Relaxed structures: P63cm YInO3(11-20) on R-3m SrCN2(01-12)

1 cell of YInO3(11-20) on 6 of SrCN2(01-12), with [1-100] along [01-1-1]; the film is strained by +1.8% and −3.3% in the plane and +0.9% along its normal. The learned potential PET-MAD placed the film on the substrate, for up to three pairs of terminations. DFT then relaxed up to 6 Å on each side of the interface, with the rest of the substrate held and the rest of the film rigid, and the same atoms of each slab alone.

The interface (36 C, 36 In, 72 N, 108 O, 36 Sr and 36 Y atoms), relaxed in r2SCAN+rVV10:
324
Lattice="0 11.066 0 -11.8565 0 0 0 0 50.4" pbc="T T F"
N -11.855 2.302 7.263
N -7.903 2.302 7.263
N -3.95 2.302 7.263
N -11.855 7.835 7.263
N -7.903 7.835 7.263
N -3.95 7.835 7.263
C -11.854 1.136 7.616
C -7.902 1.136 7.616
C -3.95 1.136 7.616
C -11.854 6.669 7.616
C -7.902 6.669 7.616
C -3.95 6.669 7.616
Sr -9.877 3.843 7.66
Sr -5.925 3.843 7.66
Sr -1.973 3.843 7.66
Sr -9.877 9.376 7.66
Sr -5.925 9.376 7.66
Sr -1.973 9.376 7.66
N -11.853 5.491 7.999
N -7.901 5.491 7.999
N -3.949 5.491 7.999
N -11.853 11.024 7.999
N -7.901 11.024 7.999
N -3.949 11.024 7.999
N -9.881 3.756 10.223
N -5.929 3.756 10.223
N -1.977 3.756 10.223
N -9.881 9.289 10.223
N -5.929 9.289 10.223
N -1.977 9.289 10.223
C -9.882 2.625 10.699
C -5.929 2.625 10.699
C -1.977 2.625 10.699
Sr -7.904 5.396 10.66
Sr -3.952 5.396 10.66
Sr 0.001 5.396 10.66
C -9.882 8.158 10.699
C -5.929 8.158 10.699
C -1.977 8.158 10.699
Sr -7.904 10.929 10.66
Sr -3.952 10.929 10.66
Sr 0.001 10.929 10.66
N -9.881 1.496 11.179
N -5.929 1.496 11.179
N -1.977 1.496 11.179
N -9.881 7.029 11.179
N -5.929 7.029 11.179
N -1.977 7.029 11.179
N -7.904 5.188 13.292
N -3.952 5.188 13.292
N 0 5.188 13.292
N -7.904 10.721 13.292
N -3.952 10.721 13.292
N 0 10.721 13.292
Sr -9.88 1.298 13.801
Sr -5.928 1.298 13.801
Sr -1.976 1.298 13.801
C -7.904 4.065 13.801
C -3.952 4.065 13.801
C 0 4.065 13.801
Sr -9.88 6.831 13.801
Sr -5.928 6.831 13.801
Sr -1.976 6.831 13.801
C -7.904 9.598 13.801
C -3.952 9.598 13.801
C 0 9.598 13.801
N -7.904 2.942 14.309
N -3.952 2.942 14.309
N 0 2.942 14.309
N -7.904 8.475 14.309
N -3.952 8.475 14.309
N 0 8.475 14.309
N -9.88 1.066 16.41
N -5.928 1.066 16.41
N -1.976 1.066 16.41
N -9.88 6.599 16.41
N -5.928 6.599 16.41
N -1.976 6.599 16.41
Sr -7.904 2.71 16.919
Sr -3.952 2.71 16.919
Sr 0 2.71 16.919
C -9.88 5.476 16.919
C -5.928 5.476 16.919
C -1.976 5.476 16.919
Sr -7.904 8.243 16.919
Sr -3.952 8.243 16.919
Sr 0 8.243 16.919
C -9.88 11.009 16.919
C -5.928 11.009 16.919
C -1.976 11.009 16.919
N -9.88 4.354 17.427
N -5.928 4.354 17.427
N -1.976 4.354 17.427
N -9.88 9.887 17.427
N -5.928 9.887 17.427
N -1.976 9.887 17.427
N -11.847 2.517 19.417
N -7.869 2.554 19.507
N -3.989 2.577 19.502
N 0.001 7.896 19.637
N -7.896 8.089 19.576
N -3.951 8.081 19.568
C -11.851 1.375 19.874
C -7.889 1.39 19.901
C -3.958 1.407 19.878
C -7.962 6.898 19.874
C -3.885 6.892 19.871
Sr -5.928 4.204 19.98
Sr -9.927 9.695 20.043
Sr -5.913 9.744 19.993
Sr -1.93 9.693 20.038
Sr -9.938 4.026 20.106
Sr -1.912 4.02 20.079
N -8.026 5.721 20.221
N -3.822 5.716 20.221
N -7.912 0.234 20.316
N -3.922 0.25 20.281
N 0 0.25 20.346
C -0.017 6.84 20.278
N -0.034 5.783 20.922
N -9.943 2.345 22.388
N -1.861 2.505 22.411
N -1.878 10.155 22.627
Sr -8.14 6.309 22.745
Sr -3.655 6.319 22.743
N -10.027 10.042 22.652
N -5.809 10.088 22.742
N -5.953 2.337 22.789
C -5.919 3.574 22.79
N -5.882 4.799 22.791
C -5.862 8.854 22.839
Sr -8.012 0.656 22.883
Sr -3.808 0.768 22.866
Sr -0.002 0.75 23.041
C -9.869 3.428 22.962
N -5.917 7.639 22.958
C -1.961 3.501 23.118
C -1.87 9.031 23.116
C -9.949 8.977 23.255
N -9.793 4.547 23.469
N -1.881 7.896 23.585
N -2.071 4.532 23.791
Sr -11.827 6.128 23.843
N -9.845 7.896 23.84
O -7.884 10.133 24.92
O -3.861 2.212 25.007
O -7.987 2.478 25.072
In -5.911 2.491 25.148
O -7.897 6.096 25.139
In -5.899 6.261 25.108
O -3.904 6.405 25.13
In -5.821 9.981 25.176
O -3.784 10.06 25.175
O -0.35 0.718 25.83
Y -9.062 4.341 26.008
O -5.532 4.337 26.089
Y -3.148 4.369 26.059
O -11.352 4.463 26.055
O -0.33 8.025 26.123
Y -8.659 8.145 26.069
O -6.232 8.141 26.123
Y -2.656 8.076 26.068
Y -8.566 0.681 26.344
O -6.15 0.713 26.283
Y -2.735 0.723 26.26
In -11.806 2.57 26.969
O -1.993 6.02 27.027
In -11.815 9.933 26.975
O -9.763 9.945 26.976
O -1.998 2.735 27.061
O -9.777 2.357 27.235
In -11.77 6.237 27.174
O -9.711 6.453 27.19
O -2 9.934 27.328
O -7.954 4.375 27.979
O -3.809 7.93 28.076
O -3.787 0.881 28.196
In -5.888 4.396 28.195
In -5.858 8.09 28.212
In -5.83 0.722 28.349
O -7.924 8.268 28.282
O -7.905 0.551 28.412
O -3.843 4.385 28.358
O -0.232 2.561 29.207
O -6.202 6.24 29.229
Y -2.734 6.234 29.22
Y -8.66 6.253 29.211
O -11.47 9.926 29.213
Y -8.713 2.585 29.277
O -6.216 2.584 29.261
Y -2.676 2.583 29.272
O -0.258 6.243 29.276
Y -9.114 9.904 29.285
O -5.463 9.912 29.261
Y -3.085 9.909 29.278
O -9.757 4.426 30.126
O -1.991 0.568 30.239
O -2.003 8.208 30.227
In -11.802 0.709 30.3
In -11.802 4.403 30.302
In -11.8 8.086 30.306
O -9.766 0.859 30.389
O -9.762 7.918 30.394
O -1.998 4.415 30.469
O -7.926 9.948 31.189
O -3.833 2.387 31.266
O -3.838 6.394 31.27
In -5.872 2.553 31.353
O -7.926 2.717 31.444
O -7.925 6.106 31.447
In -5.874 6.242 31.359
In -5.874 9.935 31.358
O -3.836 9.926 31.541
Y -8.654 0.721 32.41
O -6.193 0.718 32.403
Y -2.725 0.721 32.413
O -0.266 0.718 32.42
O -11.438 4.389 32.421
Y -9.066 4.402 32.412
O -5.511 4.389 32.402
Y -3.139 4.401 32.412
Y -8.654 8.099 32.411
O -6.194 8.094 32.401
Y -2.725 8.098 32.412
O -0.267 8.094 32.423
O -9.765 9.925 33.282
O -1.997 2.718 33.379
O -1.998 6.107 33.377
In -11.8 2.553 33.471
In -11.802 6.242 33.464
In -11.802 9.936 33.467
O -9.762 2.385 33.559
O -9.766 6.392 33.554
O -1.998 9.948 33.634
O -3.838 0.861 34.434
O -7.926 4.415 34.353
O -3.833 7.92 34.43
In -5.874 0.709 34.524
In -5.874 4.402 34.523
In -5.872 8.085 34.518
O -7.925 0.573 34.611
O -7.926 8.25 34.609
O -3.836 4.393 34.706
Y -8.654 2.566 35.576
O -6.194 2.561 35.566
Y -2.725 2.564 35.577
O -0.267 2.561 35.587
Y -8.654 6.254 35.575
O -6.193 6.251 35.567
Y -2.725 6.254 35.578
O -0.266 6.251 35.585
O -11.438 9.922 35.586
Y -9.066 9.935 35.577
O -5.511 9.922 35.567
Y -3.139 9.934 35.577
O -9.765 4.392 36.446
O -1.998 0.574 36.541
O -1.997 8.251 36.544
In -11.802 0.709 36.629
In -11.802 4.403 36.632
In -11.8 8.086 36.636
O -9.766 0.859 36.718
O -9.762 7.918 36.723
O -1.998 4.415 36.799
O -7.926 9.948 37.518
O -3.833 2.387 37.595
O -3.838 6.394 37.599
In -5.872 2.553 37.682
In -5.874 6.242 37.689
In -5.874 9.935 37.687
O -7.926 2.717 37.773
O -7.925 6.106 37.776
O -3.836 9.926 37.871
Y -8.597 0.711 38.733
Y -2.781 0.719 38.739
O -0.307 0.715 38.728
O -11.402 4.402 38.733
Y -9.028 4.407 38.731
Y -3.19 4.399 38.736
Y -8.594 8.102 38.735
Y -2.784 8.075 38.741
O -0.31 8.084 38.731
O -6.158 0.715 38.764
O -5.534 4.396 38.772
O -6.158 8.089 38.764
O -9.791 9.936 39.583
In -11.776 2.551 39.706
O -1.985 2.734 39.685
O -1.987 6.062 39.688
In -11.777 6.25 39.71
In -11.84 9.933 39.699
O -9.74 2.367 39.859
O -9.74 6.443 39.861
O -2.042 9.931 39.944
O -8.016 4.404 40.686
O -3.782 0.941 40.804
O -3.782 7.859 40.805
O -7.947 0.495 40.934
O -7.947 8.311 40.937
In -5.857 0.713 40.976
In -5.921 4.401 40.98
In -5.856 8.091 40.976
O -3.828 4.4 41.073
Y -8.664 2.519 41.827
Y -2.622 2.595 41.821
O -0.237 2.562 41.789
Y -2.623 6.205 41.824
O -0.238 6.243 41.793
Y -8.664 6.287 41.826
O -11.525 9.936 41.787
Y -9.183 9.937 41.784
O -6.354 2.548 41.879
O -6.352 6.254 41.878
O -5.342 9.935 41.853
Y -3.087 9.934 41.866
In -11.828 0.719 42.833
In -11.724 4.402 42.838
O -9.732 4.402 42.831
In -11.829 8.087 42.834
O -1.975 0.616 42.932
O -1.976 8.187 42.934
O -9.831 0.831 42.964
O -9.832 7.975 42.964
O -1.871 4.401 43.088

The strained slab of P63cm YInO3(11-20) alone (36 In, 108 O and 36 Y atoms), relaxed in r2SCAN+rVV10:
180
Lattice="0 11.066 0 -11.8565 0 0 0 0 32" pbc="T T F"
O -7.8 9.936 6.924
O -3.896 6.368 7.05
O -3.896 2.439 7.05
O -7.899 2.656 7.088
O -7.899 6.149 7.087
In -5.894 2.553 7.164
In -5.894 6.253 7.163
In -5.793 9.936 7.16
O -3.801 9.937 7.19
O -0.43 0.722 8.124
O -11.257 4.404 8.149
Y -9.009 4.403 8.126
O -0.43 8.084 8.121
Y -8.55 0.673 8.177
O -6.147 0.709 8.2
Y -2.736 0.751 8.171
O -5.595 4.403 8.202
Y -3.244 4.404 8.214
Y -8.549 8.132 8.177
O -6.147 8.097 8.201
Y -2.736 8.056 8.169
O -9.748 9.935 8.926
In -11.781 2.56 9.022
In -11.781 6.248 9.021
In -11.841 9.935 9.016
O -2.015 2.782 9.067
O -2.016 6.026 9.066
O -9.708 2.322 9.199
O -9.706 6.483 9.198
O -2.08 9.936 9.322
O -3.799 0.908 10.144
O -7.975 4.4 10.053
O -3.8 7.902 10.142
O -7.908 0.533 10.308
In -5.839 0.718 10.285
In -5.912 4.402 10.29
In -5.839 8.087 10.287
O -7.907 8.272 10.309
O -3.86 4.402 10.411
O -0.219 2.56 11.23
O -0.218 6.25 11.227
O -11.458 9.931 11.221
Y -8.714 2.55 11.256
O -6.233 2.553 11.26
Y -2.665 2.57 11.262
Y -2.669 6.243 11.262
Y -8.71 6.254 11.257
O -6.231 6.25 11.262
Y -9.107 9.934 11.26
O -5.459 9.937 11.261
Y -3.084 9.937 11.271
O -9.754 4.404 12.147
O -1.99 0.577 12.238
O -1.991 8.228 12.238
In -11.796 0.712 12.304
In -11.796 4.407 12.307
In -11.794 8.089 12.311
O -9.76 0.863 12.393
O -9.757 7.921 12.398
O -1.992 4.418 12.474
O -7.92 9.951 13.193
O -3.828 2.39 13.27
O -3.832 6.397 13.274
In -5.866 2.556 13.357
O -7.92 2.72 13.448
In -5.868 6.245 13.364
In -5.868 9.939 13.362
O -7.919 6.11 13.451
O -3.83 9.929 13.546
Y -8.649 0.725 14.414
O -6.188 0.721 14.407
Y -2.72 0.724 14.418
O -0.26 0.721 14.425
O -11.432 4.392 14.426
Y -9.06 4.405 14.416
O -5.505 4.392 14.407
Y -3.133 4.404 14.416
Y -8.648 8.102 14.416
O -6.188 8.098 14.406
Y -2.72 8.101 14.416
O -0.261 8.097 14.427
O -9.759 9.928 15.286
O -1.991 2.721 15.384
O -1.992 6.11 15.381
In -11.794 2.556 15.476
In -11.796 6.245 15.469
In -11.796 9.94 15.471
O -9.757 2.389 15.563
O -9.76 6.396 15.558
O -1.992 9.951 15.639
O -3.832 0.864 16.439
O -7.92 4.418 16.358
O -3.828 7.923 16.435
In -5.868 0.712 16.529
In -5.868 4.406 16.527
In -5.866 8.089 16.522
O -7.919 0.577 16.616
O -7.92 8.253 16.613
O -3.83 4.396 16.711
Y -8.648 2.569 17.58
O -6.188 2.564 17.57
Y -2.72 2.568 17.581
O -0.261 2.564 17.592
Y -8.649 6.258 17.579
O -6.188 6.254 17.572
Y -2.72 6.257 17.582
O -0.26 6.254 17.59
O -11.432 9.925 17.59
Y -9.06 9.938 17.581
O -5.505 9.925 17.572
Y -3.133 9.937 17.581
O -1.992 0.577 18.546
O -9.759 4.395 18.451
O -1.991 8.254 18.548
In -11.796 0.712 18.634
In -11.796 4.407 18.636
In -11.794 8.089 18.64
O -9.76 0.863 18.723
O -9.757 7.921 18.728
O -1.992 4.418 18.803
O -7.92 9.951 19.523
O -3.828 2.39 19.599
O -3.832 6.397 19.604
In -5.866 2.556 19.687
In -5.868 6.245 19.693
In -5.868 9.939 19.692
O -7.92 2.72 19.778
O -7.919 6.11 19.781
O -3.83 9.929 19.875
Y -8.591 0.715 20.737
Y -2.775 0.723 20.744
O -0.301 0.719 20.733
O -11.396 4.406 20.737
Y -9.023 4.41 20.736
Y -3.184 4.402 20.741
Y -8.588 8.105 20.74
Y -2.778 8.079 20.745
O -0.304 8.087 20.735
O -6.152 0.719 20.768
O -5.528 4.399 20.776
O -6.152 8.092 20.768
O -9.785 9.939 21.588
In -11.771 2.555 21.711
O -1.98 2.738 21.69
O -1.981 6.066 21.692
In -11.771 6.253 21.715
In -11.834 9.937 21.704
O -9.734 2.37 21.864
O -9.734 6.447 21.866
O -2.036 9.935 21.948
O -8.01 4.407 22.69
O -3.777 0.945 22.808
O -3.776 7.863 22.809
O -7.941 0.499 22.939
O -7.941 8.314 22.942
In -5.851 0.716 22.98
In -5.915 4.404 22.985
In -5.85 8.095 22.98
O -3.823 4.403 23.077
Y -8.658 2.523 23.831
Y -2.616 2.598 23.826
O -0.231 2.565 23.794
Y -2.618 6.208 23.828
O -0.232 6.246 23.797
Y -8.658 6.29 23.831
O -11.519 9.94 23.791
Y -9.177 9.94 23.788
O -6.348 2.552 23.883
O -6.346 6.257 23.882
O -5.336 9.939 23.858
Y -3.081 9.937 23.871
In -11.822 0.722 24.838
In -11.719 4.405 24.842
O -9.727 4.406 24.836
In -11.823 8.091 24.839
O -1.969 0.619 24.937
O -1.97 8.19 24.939
O -9.825 0.834 24.969
O -9.826 7.978 24.969
O -1.865 4.404 25.092
